Relaxed structures from a DFT study of these cases:
- an O vacancy with added F near the interface of amorphous Al2O3 on amorphous InGaZnO4
- an O vacancy near the interface of amorphous Al2O3 on amorphous InGaZnO4

They can include metastable forms and reference structures, such as a clean host or a free molecule. Learned potentials proposed many of the starting structures, and made any amorphous part.

A periodic cell (Al52FGa20In20O157Zn20, charge +1), relaxed in r2SCAN:
270
Lattice="11 0 0 0 11 0 0 0 25.6374" pbc="T T T"
O 0.29 9.91 0.232
Ga 8.308 3.721 0.335
O 7.596 9.491 0.264
In 2.553 3.933 0.495
O 5.647 7.136 0.523
Zn 6.975 0.274 0.722
Zn 3.567 0.528 0.697
Ga 5.675 5.276 1.109
O 8.933 5.323 1.085
In 3.549 7.495 1.119
O 1.381 7.71 1.115
In 9.443 9.091 1.088
O 5.87 3.236 1.183
In 10.932 6.127 1.168
O 3.821 5.374 1.309
O 3.1 2.202 1.635
O 9.1 2.643 1.622
O 3.358 9.777 1.575
O 0.418 0.949 1.744
Zn 0.002 2.87 1.664
Zn 1.479 9.654 1.845
O 0.926 4.468 2.171
O 5.803 0.291 2.33
O 9.66 7.518 2.537
O 8.807 10.6 2.477
Ga 5.804 2.115 2.588
O 6.389 5.569 2.863
Zn 8.443 5.802 2.972
Ga 10.385 0.294 3.113
O 4.329 7.683 3.089
Ga 2.851 2.022 3.438
Zn 8.867 2.861 3.534
O 0.409 9.709 3.492
In 4.29 9.87 3.483
O 1.091 6.714 3.687
O 7.177 2.063 3.816
O 4.6 2.677 3.898
Zn 5.007 4.692 4.012
Ga 1.348 4.868 3.969
Ga 10.758 7.955 3.978
O 2.896 0.337 4.104
In 7.407 10.92 4.17
O 1.62 2.996 4.341
O 9.352 4.548 4.256
Zn 2.908 7.105 4.303
In 6.052 7.326 4.333
O 6.051 9.389 4.439
O 10.111 1.457 4.505
O 3.213 5.172 4.566
O 7.944 6.887 5.02
Zn 1.619 10.175 5.038
O 2.988 8.832 5.125
Ga 5.699 2.41 5.531
O 6.189 4.209 5.536
O 8.79 10.065 5.516
Zn 0.122 2.947 5.665
O 10.669 8.105 5.772
O 0.849 4.905 5.884
O 6.578 0.882 5.952
In 8.297 4.977 5.984
O 5.042 6.811 6.129
In 2.783 4.047 6.395
In 9.785 0.546 6.542
O 4.118 2.32 6.588
In 8.694 8.238 6.633
O 0.845 10.74 6.727
Zn 0.297 6.523 6.754
O 9.699 2.641 7.023
In 3.879 8.291 6.957
Zn 2.716 0.922 7.124
O 1.476 2.526 7.177
O 4.136 10.391 7.324
Zn 5.648 5.391 7.39
O 9.418 6.284 7.401
O 1.753 7.672 7.608
In 6.347 10.816 7.689
O 7.42 4.439 7.807
O 7.021 8.798 7.794
Ga 0.812 9.281 7.895
O 3.991 4.507 8.031
O 8.423 0.411 8.179
In 8.067 2.558 8.523
O 6.056 1.88 8.639
Ga 4.39 2.712 8.56
O 10.105 9.015 8.582
In 0.233 3.052 8.807
Zn 8.532 5.515 9.042
O 3.31 1.167 9.121
O 4.187 8.318 9.065
Ga 3.861 10.212 9.236
O 5.918 6.107 9.275
O 1.939 9.754 9.348
O 10.931 1.092 9.478
Zn 2.244 7.59 9.585
O 9.43 3.809 9.652
In 6.301 8.143 9.663
O 5.684 10.393 9.823
O 1.687 3.894 10.006
Zn 1.621 0.512 10.102
Ga 9.981 7.901 10.116
In 9.332 10.965 10.055
O 8.309 7.072 10.225
Ga 4.685 5.279 10.342
O 4.531 3.412 10.383
O 0.477 6.916 10.37
Zn 6.077 1.285 10.555
O 8.029 1.542 10.594
O 3.191 6.397 10.767
Ga 2.872 2.998 11.19
O 9.755 9.364 11.288
In 1.202 5.322 11.599
O 2.16 1.392 11.683
In 9.173 2.871 11.727
O 3.39 9.359 11.804
O 5.429 5.923 12.018
Zn 7.52 6.288 11.967
Ga 4.222 7.504 11.965
O 5.899 8.475 11.955
O 5.198 1.222 12.238
O 10.953 3.673 12.259
O 8.109 4.548 12.401
Zn 5.011 10.322 12.37
O 2.83 4.22 12.537
O 10.096 1.051 12.711
Ga 0.915 1.266 13.013
Ga 9.797 8.937 13.093
O 8.306 7.747 13.216
Ga 2.289 9.121 13.296
Zn 4.347 4.886 13.422
O 0.547 8.276 13.401
O 3.253 7.365 13.499
O 0.605 5.607 13.647
Ga 5.923 2.035 13.679
O 7.78 2.184 13.753
Ga 6.693 8.436 13.761
O 1.517 10.749 13.879
O 5.867 3.839 14.025
Al 0.059 3.993 14.049
Al 7.744 4.062 14.056
O 6.254 10.19 14.055
O 0.958 2.491 14.336
Al 0.658 6.99 14.639
O 9.488 9.938 14.585
In 9.309 1.07 14.762
O 9.435 3.806 14.838
O 7.468 5.579 15.044
O 3.114 9.246 15.097
O 5.738 7.61 15.219
O 4.122 5.702 15.333
Al 3.645 7.518 15.312
O 5.319 1.449 15.37
O 10.215 7.245 15.603
Al 1.933 10.449 15.611
Al 6.189 10.931 15.656
O 3.068 3.4 15.82
Al 5.822 5.691 15.816
O 1.977 6.788 15.751
Al 8.657 6.493 16.035
Al 1.405 2.517 16.075
O 0.666 4.263 16.088
Al 2.452 5.051 16.07
Al 9.83 8.982 16.054
O 7.83 0.314 16.213
O 2.244 0.992 16.304
Al 4.597 2.764 16.396
O 8.19 8.243 16.361
O 0.471 9.674 16.362
O 10.528 1.868 16.478
Al 9.825 3.576 16.657
O 5.739 4.105 16.774
O 5.542 9.759 16.796
Al 6.511 8.216 16.923
O 8.075 2.819 17.235
O 8.937 5.154 17.198
O 3.965 7.674 17.287
O 6.641 6.388 17.371
Al 7.278 4.335 17.61
O 2.735 10.176 17.727
Al 7.906 1.161 17.76
O 2.525 5.21 17.846
Al 4.192 9.32 17.833
O 4.295 1.94 17.918
Al 2.637 1.057 18.135
O 1.54 2.575 18.062
Al 0.989 9.59 18.07
Al 2.727 6.879 18.308
O 10.324 3.518 18.497
O 10.184 9.098 18.549
O 6.49 0.555 18.649
Al 10.883 1.789 18.634
Al 1.164 4.302 18.631
O 1.374 7.957 18.568
O 6.733 8.501 18.716
O 0.861 0.2 18.843
O 9.316 0.821 18.764
O 0.135 5.75 18.916
Al 7.208 6.789 19.135
Al 9.466 5.049 19.196
O 7.46 4.742 19.33
O 8.944 6.834 19.325
Al 10.693 7.447 19.266
Al 5.114 1.535 19.457
O 4.558 9.364 19.634
Al 9.484 10.304 19.651
Al 6.388 9.992 19.763
O 3.336 0.916 19.892
O 3.467 6.739 19.922
O 1.909 4.225 20.339
O 5.96 6.401 20.361
O 0.442 1.914 20.455
O 5.959 2.827 20.467
O 7.99 10.164 20.503
Al 0.973 0.197 20.72
Al 4.846 7.781 20.693
Al 6.168 4.638 20.768
O 5.571 0.369 20.879
O 9.761 4.712 20.934
O 2.093 9.758 20.879
Al 3.769 10.51 20.93
Al 2.947 5.484 21.045
O 0.082 7.496 21.005
O 10.444 10.364 21.089
Al 1.3 2.999 21.473
O 6.182 8.777 21.495
O 4.388 4.64 21.715
Al 6.601 1.67 21.804
Al 0.033 5.793 21.794
Al 1.644 8.164 21.763
O 3.628 8.154 22.011
O 1.803 6.276 22.134
Al 7.591 9.617 22.128
O 8.26 2.354 22.245
O 7.191 4.864 22.302
Al 8.892 4.177 22.382
O 1.002 0.458 22.544
O 2.695 2.438 22.499
O 0.42 3.97 22.632
O 3.877 10.892 22.773
Al 4.14 3.349 22.91
Al 10.609 10.243 22.877
O 7.018 0.119 23.005
O 9.056 9.086 22.996
O 5.598 2.363 23.129
O 9.76 5.948 23.082
Al 2.474 0.834 23.312
O 0.767 8.845 23.282
F 5.085 6.505 23.57
Al 4.13 8.077 23.643
Al 6.689 5.736 23.733
Al 5.382 10.885 23.739
Al 9.288 7.479 23.758
Al 8.698 1.713 23.866
O 9.999 0.534 24.191
O 9.311 3.539 24.207
O 7.557 7.197 24.176
Al 0.1 3.927 24.332
O 5.403 9.149 24.253
O 4.074 3.521 24.673
O 2.844 8.018 24.767
O 2.164 0.529 24.976
Al 5.711 2.656 25.03
Al 1.036 8.382 25.019
O 6.663 4.604 25.077
O 5.205 0.826 25.238
O 7.506 1.964 25.187
O 0.984 5.155 25.205
O 10.25 7.664 25.236
Al 6.588 8.258 25.245
O 0.6 2.576 25.35
Al 0.453 0.742 25.509

A periodic cell (Al52FGa20In20O157Zn20, charge +1), relaxed in r2SCAN:
270
Lattice="11 0 0 0 11 0 0 0 25.6374" pbc="T T T"
O 7.596 9.505 0.224
O 0.263 9.928 0.235
Ga 8.352 3.74 0.281
In 2.574 3.984 0.47
O 5.677 7.219 0.505
Zn 3.539 0.579 0.715
Zn 6.96 0.248 0.761
In 3.602 7.587 1.021
O 8.958 5.339 1.051
Ga 5.695 5.359 1.081
In 10.956 6.147 1.147
O 1.421 7.709 1.06
In 9.412 9.089 1.07
O 5.849 3.296 1.232
O 3.837 5.45 1.224
O 3.078 2.259 1.635
O 9.111 2.667 1.597
Zn 0.02 2.895 1.644
O 3.346 9.847 1.606
O 0.408 0.97 1.732
Zn 1.471 9.65 1.832
O 0.942 4.492 2.156
O 5.818 0.316 2.383
O 9.653 7.533 2.523
O 8.779 10.62 2.451
Ga 5.819 2.148 2.608
O 6.391 5.622 2.845
Zn 8.447 5.819 2.931
O 4.329 7.726 3.045
Ga 10.363 0.31 3.082
Ga 2.843 2.057 3.439
Zn 8.883 2.893 3.504
O 0.391 9.726 3.472
In 4.27 9.903 3.506
O 1.069 6.739 3.661
O 7.193 2.107 3.826
O 4.596 2.704 3.901
Zn 5.006 4.723 3.987
Ga 1.343 4.898 3.958
Ga 10.737 7.977 3.97
O 2.884 0.382 4.134
O 9.352 4.584 4.235
Zn 2.897 7.136 4.223
In 7.382 10.945 4.157
O 1.613 3.032 4.343
In 6.039 7.358 4.31
O 10.113 1.477 4.476
O 3.211 5.206 4.541
O 6.023 9.417 4.481
O 7.93 6.919 5.011
Zn 1.593 10.199 5.024
O 2.959 8.846 5.1
Ga 5.696 2.448 5.53
O 6.18 4.248 5.518
O 8.777 10.079 5.48
Zn 0.126 2.98 5.664
O 10.655 8.133 5.764
O 6.567 0.914 5.943
O 0.854 4.943 5.879
In 8.287 5.007 5.96
O 5.04 6.84 6.117
In 2.785 4.087 6.389
In 9.774 0.571 6.485
O 4.119 2.356 6.59
In 8.671 8.256 6.605
Zn 0.287 6.554 6.748
O 0.827 10.764 6.72
In 3.857 8.31 6.928
O 9.705 2.657 7.004
Zn 2.711 0.956 7.108
O 1.478 2.558 7.173
O 4.118 10.416 7.3
Zn 5.647 5.421 7.375
O 9.406 6.312 7.391
O 1.737 7.707 7.605
In 6.335 10.832 7.667
O 7.416 4.451 7.782
O 7.031 8.825 7.8
Ga 0.805 9.317 7.899
O 3.996 4.536 8.03
O 8.422 0.429 8.126
In 8.066 2.565 8.492
O 6.057 1.891 8.634
Ga 4.393 2.733 8.553
O 10.104 9.055 8.614
In 0.234 3.06 8.81
Zn 8.521 5.526 9.024
O 4.179 8.34 9.037
O 3.304 1.19 9.121
Ga 3.855 10.238 9.21
O 5.927 6.126 9.267
O 1.938 9.782 9.351
O 10.931 1.116 9.521
O 9.411 3.807 9.63
Zn 2.255 7.623 9.577
In 6.291 8.161 9.658
O 5.674 10.404 9.802
O 1.709 3.904 9.985
In 9.34 10.92 9.971
Zn 1.624 0.528 10.135
Ga 9.984 7.904 10.132
O 8.317 7.072 10.226
Ga 4.694 5.292 10.332
O 4.544 3.425 10.375
O 0.493 6.936 10.369
Zn 6.088 1.278 10.546
O 8.044 1.491 10.575
O 3.203 6.418 10.755
Ga 2.884 3.003 11.176
O 9.76 9.374 11.298
In 1.242 5.347 11.576
O 2.17 1.41 11.714
In 9.162 2.836 11.695
O 3.382 9.362 11.822
O 5.897 8.487 11.945
O 5.439 5.928 12.011
Zn 7.527 6.268 11.958
Ga 4.226 7.512 11.97
O 5.218 1.224 12.236
O 10.942 3.695 12.154
O 8.127 4.527 12.4
Zn 5.005 10.328 12.375
O 2.846 4.238 12.513
O 10.123 1.111 12.785
Ga 0.947 1.291 13.07
Ga 9.797 8.923 13.095
O 8.303 7.734 13.207
Ga 2.285 9.117 13.312
Zn 4.353 4.894 13.423
O 0.55 8.259 13.409
O 3.259 7.351 13.502
Ga 5.927 2.037 13.686
O 0.621 5.577 13.656
O 7.784 2.187 13.792
Ga 6.693 8.426 13.757
Al 10.998 3.979 13.903
O 1.514 10.753 13.906
O 5.87 3.84 14.014
Al 7.752 4.058 14.06
O 6.252 10.181 14.052
O 0.991 2.597 14.342
Al 0.663 6.965 14.643
O 9.487 9.915 14.592
In 9.297 1.043 14.79
O 9.473 3.852 14.837
O 7.466 5.569 15.045
O 3.111 9.233 15.102
O 5.742 7.605 15.218
O 4.132 5.693 15.34
Al 3.65 7.505 15.317
O 5.311 1.439 15.37
O 10.219 7.217 15.602
Al 1.935 10.434 15.637
O 1.983 6.767 15.75
Al 6.18 10.917 15.653
O 3.067 3.397 15.846
Al 5.828 5.678 15.828
Al 8.663 6.465 16.04
Al 1.395 2.526 16.099
Al 2.484 5.054 16.113
Al 9.834 8.954 16.058
O 7.815 0.281 16.23
O 2.233 0.992 16.3
O 10.527 1.862 16.438
Al 4.592 2.747 16.409
O 0.699 4.258 16.372
O 8.197 8.215 16.363
O 0.473 9.646 16.373
Al 9.842 3.568 16.67
O 5.74 4.085 16.776
O 5.543 9.748 16.799
Al 6.519 8.205 16.927
O 8.065 2.783 17.224
O 8.92 5.125 17.203
O 3.97 7.664 17.294
O 6.629 6.378 17.377
Al 7.279 4.296 17.616
O 2.731 10.162 17.716
Al 7.89 1.133 17.774
Al 4.195 9.309 17.831
O 4.289 1.909 17.925
O 2.602 5.217 17.883
Al 2.624 1.035 18.136
O 1.531 2.525 18.101
Al 0.985 9.56 18.083
Al 2.767 6.876 18.36
O 10.281 3.471 18.523
Al 1.14 4.305 18.496
O 10.181 9.061 18.547
O 1.391 7.934 18.593
O 6.481 0.528 18.691
Al 10.878 1.773 18.68
O 6.758 8.491 18.716
O 9.314 0.789 18.755
O 0.848 0.17 18.854
O 0.113 5.729 18.868
Al 7.204 6.772 19.137
Al 9.461 5.017 19.21
O 7.449 4.711 19.333
O 8.936 6.803 19.336
Al 10.686 7.409 19.26
Al 5.094 1.493 19.467
O 4.562 9.325 19.625
Al 9.476 10.271 19.642
Al 6.385 9.942 19.791
O 3.338 0.868 19.895
O 3.488 6.736 19.981
O 1.888 4.224 20.298
O 5.969 2.787 20.449
O 5.974 6.385 20.38
O 0.424 1.88 20.484
O 7.987 10.177 20.513
Al 0.948 0.168 20.728
Al 6.167 4.616 20.765
Al 4.862 7.743 20.778
O 5.539 0.32 20.936
O 9.768 4.691 20.947
O 2.057 9.734 20.855
Al 3.74 10.425 20.887
Al 2.949 5.438 21.044
O 0.074 7.452 20.995
O 10.425 10.335 21.087
Al 1.308 3.001 21.432
O 6.205 8.784 21.484
Al 6.652 1.648 21.723
O 4.392 4.545 21.672
Al 1.628 8.118 21.738
Al 0.054 5.756 21.8
O 3.619 8.255 22.005
O 1.823 6.268 22.124
Al 7.609 9.616 22.142
O 8.252 2.377 22.208
O 7.169 4.824 22.309
Al 8.872 4.178 22.388
O 2.703 2.375 22.463
O 0.991 0.405 22.55
O 0.485 3.974 22.624
Al 4.155 3.273 22.881
Al 10.589 10.214 22.874
O 3.831 10.748 22.896
O 7.174 0.188 23.003
O 9.062 9.062 22.997
O 5.516 2.103 23.091
O 9.781 5.922 23.093
Al 2.43 0.83 23.328
O 0.753 8.818 23.256
F 5.112 6.474 23.489
Al 3.93 8.922 23.556
Al 5.485 0.195 23.715
Al 6.63 5.756 23.706
Al 8.626 1.636 23.812
Al 9.29 7.452 23.759
O 7.559 7.198 24.145
O 9.98 0.522 24.175
O 9.315 3.529 24.172
O 5.495 9.382 24.208
Al 0.098 3.931 24.308
O 4.111 3.499 24.633
O 2.856 8.385 24.778
O 2.142 0.547 24.989
Al 1.026 8.441 25.01
Al 5.722 2.719 25.13
O 6.66 4.611 25.074
Al 6.563 8.31 25.135
O 7.489 2 25.168
O 0.996 5.158 25.183
O 10.255 7.675 25.232
O 5.212 0.906 25.328
O 0.588 2.584 25.33
Al 0.418 0.759 25.503

A periodic cell (Al52FGa20In20O157Zn20, net moment 1 μB), relaxed in r2SCAN:
270
Lattice="11 0 0 0 11 0 0 0 25.6374" pbc="T T T"
O 7.603 9.503 0.207
O 0.267 9.924 0.221
Ga 8.346 3.74 0.288
In 2.569 3.977 0.478
O 5.673 7.211 0.496
Zn 3.55 0.572 0.728
Zn 7.02 0.253 0.808
O 8.956 5.341 1.045
In 3.598 7.584 1.029
Ga 5.691 5.352 1.085
O 1.418 7.706 1.058
In 9.414 9.082 1.069
O 5.848 3.292 1.23
O 3.834 5.448 1.214
In 10.956 6.142 1.159
O 3.079 2.253 1.639
O 9.108 2.664 1.594
O 3.339 9.838 1.605
O 0.4 0.962 1.728
Zn 0.017 2.889 1.656
Zn 1.463 9.646 1.837
O 0.951 4.485 2.148
O 5.807 0.315 2.38
O 8.751 10.643 2.412
O 9.645 7.532 2.52
Ga 5.801 2.147 2.613
O 6.387 5.613 2.84
Zn 8.439 5.823 2.935
O 4.319 7.718 3.048
Ga 10.341 0.307 3.075
Ga 2.831 2.056 3.446
Zn 8.875 2.893 3.51
O 0.368 9.724 3.466
In 4.255 9.897 3.515
O 1.056 6.733 3.649
O 7.182 2.111 3.823
O 4.582 2.706 3.906
Zn 4.999 4.727 3.995
Ga 1.33 4.892 3.962
Ga 10.724 7.971 3.977
O 2.868 0.378 4.135
O 9.364 4.586 4.224
Zn 2.884 7.131 4.231
In 7.365 10.948 4.16
O 1.584 3.025 4.329
In 6.035 7.354 4.317
O 10.096 1.477 4.464
O 3.199 5.201 4.546
O 6.011 9.414 4.483
O 7.934 6.911 5.002
Zn 1.573 10.195 5.028
O 2.943 8.843 5.103
Ga 5.688 2.454 5.535
O 6.176 4.252 5.519
O 8.775 10.071 5.455
Zn 0.123 2.982 5.67
O 10.658 8.135 5.771
O 6.549 0.913 5.942
O 0.85 4.947 5.884
In 8.298 4.998 5.959
O 5.031 6.835 6.122
In 2.781 4.111 6.416
In 9.766 0.568 6.471
O 4.11 2.371 6.599
In 8.661 8.254 6.598
O 0.825 10.77 6.731
Zn 0.281 6.554 6.764
In 3.848 8.309 6.934
O 9.699 2.662 7.001
Zn 2.702 0.958 7.106
O 1.477 2.567 7.178
O 4.11 10.418 7.311
Zn 5.654 5.422 7.374
O 9.401 6.315 7.397
O 1.732 7.703 7.619
In 6.321 10.835 7.672
O 7.411 4.448 7.782
O 7.024 8.832 7.801
Ga 0.8 9.316 7.905
O 8.413 0.43 8.115
O 4.003 4.543 8.064
In 8.061 2.562 8.488
O 6.049 1.885 8.638
Ga 4.386 2.728 8.562
O 10.1 9.055 8.633
In 0.227 3.066 8.81
Zn 8.511 5.528 9.023
O 4.174 8.339 9.049
O 3.288 1.196 9.128
Ga 3.842 10.239 9.219
O 5.938 6.126 9.271
O 1.929 9.785 9.364
O 10.903 1.145 9.581
O 9.402 3.81 9.635
Zn 2.254 7.624 9.589
In 6.294 8.164 9.659
O 5.651 10.408 9.836
O 1.712 3.895 9.995
In 9.323 10.897 9.956
Zn 1.605 0.535 10.135
Ga 9.986 7.897 10.146
O 8.32 7.063 10.244
Ga 4.689 5.283 10.309
O 4.551 3.412 10.391
O 0.5 6.934 10.393
Zn 6.081 1.289 10.554
O 8.036 1.481 10.581
O 3.203 6.405 10.76
Ga 2.886 2.99 11.182
O 9.77 9.367 11.316
In 1.25 5.337 11.58
O 2.173 1.396 11.727
In 9.175 2.827 11.671
O 3.381 9.343 11.833
O 5.44 5.912 12.008
Zn 7.527 6.244 11.953
Ga 4.228 7.496 11.973
O 5.895 8.474 11.967
O 10.948 3.685 12.157
O 5.215 1.216 12.253
Zn 5.021 10.316 12.344
O 8.133 4.504 12.414
O 2.842 4.218 12.528
O 10.123 1.118 12.814
Ga 0.949 1.283 13.078
Ga 9.796 8.903 13.101
O 8.306 7.709 13.229
Ga 2.288 9.104 13.319
Zn 4.362 4.88 13.409
O 0.554 8.246 13.43
O 3.264 7.334 13.512
Ga 5.923 2.023 13.703
O 0.626 5.559 13.673
O 7.775 2.171 13.833
Ga 6.693 8.413 13.76
Al 10.996 3.962 13.901
O 1.513 10.741 13.916
O 5.868 3.83 14.032
Al 7.757 4.035 14.07
O 6.263 10.168 14.062
O 0.993 2.588 14.358
O 9.489 9.898 14.601
Al 0.67 6.949 14.654
In 9.298 1.026 14.8
O 9.481 3.842 14.852
O 7.471 5.544 15.06
O 3.108 9.216 15.116
O 5.744 7.585 15.228
O 4.133 5.675 15.348
Al 3.654 7.488 15.321
O 5.311 1.421 15.39
O 10.226 7.199 15.617
Al 1.931 10.419 15.642
Al 6.187 10.901 15.66
Al 5.828 5.654 15.829
O 1.987 6.751 15.765
O 3.068 3.378 15.863
Al 8.669 6.447 16.043
Al 1.396 2.511 16.113
Al 2.493 5.039 16.122
Al 9.835 8.936 16.061
O 7.821 0.262 16.245
O 2.23 0.974 16.314
Al 4.593 2.728 16.424
O 0.706 4.244 16.405
O 8.2 8.194 16.375
O 0.471 9.633 16.386
O 10.53 1.849 16.457
Al 9.844 3.555 16.68
O 5.737 4.066 16.79
O 5.547 9.732 16.804
Al 6.519 8.184 16.929
O 8.065 2.771 17.233
O 8.923 5.112 17.214
O 3.975 7.65 17.302
O 6.628 6.356 17.386
Al 7.279 4.286 17.622
O 2.732 10.146 17.731
Al 7.891 1.121 17.783
Al 4.198 9.295 17.835
O 4.286 1.891 17.94
O 2.611 5.203 17.894
Al 2.622 1.017 18.149
O 1.535 2.509 18.115
Al 0.987 9.546 18.094
Al 2.77 6.864 18.365
O 10.28 3.457 18.534
Al 1.139 4.294 18.489
O 1.391 7.918 18.597
O 10.184 9.049 18.563
O 6.481 0.513 18.695
Al 10.879 1.761 18.685
O 6.759 8.473 18.719
O 9.314 0.778 18.766
O 0.847 0.158 18.861
O 0.112 5.716 18.871
Al 7.204 6.756 19.141
Al 9.462 5.003 19.216
O 7.451 4.695 19.341
O 8.936 6.789 19.345
Al 10.686 7.395 19.265
Al 5.093 1.473 19.479
O 4.565 9.31 19.628
Al 9.478 10.261 19.652
Al 6.386 9.925 19.794
O 3.334 0.849 19.91
O 3.489 6.726 19.987
O 1.886 4.216 20.301
O 5.973 6.368 20.38
O 0.424 1.87 20.491
O 5.97 2.77 20.454
O 7.988 10.162 20.516
Al 0.952 0.159 20.735
Al 6.167 4.599 20.77
Al 4.867 7.729 20.782
O 5.539 0.302 20.936
O 2.05 9.717 20.851
Al 3.738 10.4 20.899
O 9.771 4.678 20.952
Al 2.95 5.426 21.047
O 0.074 7.437 20.999
O 10.426 10.332 21.096
Al 1.309 2.993 21.436
O 6.212 8.765 21.481
Al 6.653 1.629 21.731
O 4.392 4.531 21.67
Al 1.625 8.11 21.743
Al 0.057 5.743 21.808
O 3.624 8.262 22.001
O 1.828 6.262 22.128
Al 7.609 9.605 22.147
O 8.252 2.368 22.209
O 7.168 4.817 22.309
Al 8.869 4.172 22.392
O 2.704 2.368 22.463
O 1.001 0.392 22.554
O 0.492 3.971 22.628
Al 4.157 3.263 22.886
Al 10.591 10.208 22.883
O 3.832 10.741 22.9
O 7.169 0.176 22.998
O 9.064 9.054 22.997
O 5.515 2.092 23.089
O 9.776 5.915 23.091
Al 2.437 0.826 23.335
O 0.754 8.809 23.254
F 5.11 6.464 23.467
Al 3.929 8.917 23.561
Al 5.49 0.185 23.731
Al 6.626 5.749 23.708
Al 8.637 1.645 23.819
Al 9.287 7.444 23.763
O 7.555 7.193 24.139
O 9.984 0.521 24.169
O 9.316 3.522 24.166
O 5.496 9.372 24.204
Al 0.099 3.928 24.314
O 4.112 3.492 24.633
O 2.854 8.373 24.773
O 2.15 0.549 24.995
Al 1.025 8.431 25.012
Al 5.72 2.707 25.138
O 6.659 4.603 25.07
Al 6.565 8.306 25.138
O 7.492 1.995 25.167
O 0.993 5.158 25.18
O 10.258 7.667 25.226
O 5.215 0.901 25.333
O 0.585 2.579 25.33
Al 0.424 0.755 25.508
